Relaxed point defects in CsAlTe2 (I-42d)

Each is one defect in a periodic cell, named by the atoms that it adds and removes. Nearby atoms may have rearranged, and its site needn't be the most stable one. Unless it was free, the lattice is the bulk crystal's, which may come from another functional.

One Al vacancy (Al15Cs16Te32, net moment 1 μB), relaxed in r2SCAN+rVV10:
63
Lattice="8.2343 8.2343 -9.1492 16.4687 16.4687 0 8.2343 -8.2343 9.1492" pbc="T T T"
Cs 8.279 8.198 -8.983
Te 11.329 10.277 -8.12
Te 19.391 18.413 -8.111
Al 12.385 8.21 -6.789
Cs 24.801 20.79 -6.81
Te 22.703 17.677 -5.86
Te 14.511 9.424 -5.808
Te 18.608 15.266 -5.647
Te 10.313 7.447 -5.472
Cs 12.429 12.346 -4.665
Al 16.473 8.226 -4.565
Al 16.489 16.442 -4.584
Te 6.622 6.026 -3.502
Te 25.946 18.515 -3.535
Te 15.268 6.179 -3.415
Te 17.679 10.284 -3.442
Te 15.319 14.392 -3.443
Te 23.519 14.478 -3.437
Al 8.374 4.155 -2.472
Cs 12.328 8.244 -2.297
Al 16.49 12.336 -2.303
Cs 20.594 16.479 -2.289
Cs 20.464 8.239 -2.081
Te 6.085 3.215 -1.549
Te 14.416 2.87 -1.164
Te 14.412 11.146 -1.217
Te 22.632 11.208 -1.217
Te 10.311 5.241 -1.103
Te 18.446 5.293 -1.101
Te 18.533 13.527 -1.147
Te 26.725 13.504 -1.128
Cs 8.248 0.149 -0.053
Al 12.326 12.266 -0.078
Al 12.408 4.029 0.042
Cs 16.454 8.257 -0.001
Al 20.601 12.36 -0.011
Te 13.569 6.108 1.149
Te 21.798 6.193 1.133
Te 29.967 14.312 1.07
Te 21.783 14.424 1.114
Te 19.415 10.32 1.18
Te 11.391 1.99 1.385
Cs 24.668 12.273 2.201
Cs 8.329 4.143 2.277
Al 12.384 8.189 2.259
Al 20.583 8.231 2.294
Cs 16.445 3.843 2.365
Al 12.433 -0.217 2.501
Te 10.199 -1.256 3.376
Te 18.505 7.003 3.355
Te 22.635 9.388 3.459
Te 14.563 0.275 4.012
Cs 28.614 12.191 4.313
Cs 4.106 -4.003 4.472
Al 16.47 8.227 4.473
Cs 12.495 3.964 4.586
Te 17.741 2.158 5.64
Te 25.851 10.252 5.766
Al 8.206 -4.129 6.849
Al 16.473 4.128 6.755
Cs 20.599 8.17 6.866
Cs 16.434 0.002 8.866
Al 12.34 -4.039 9.096
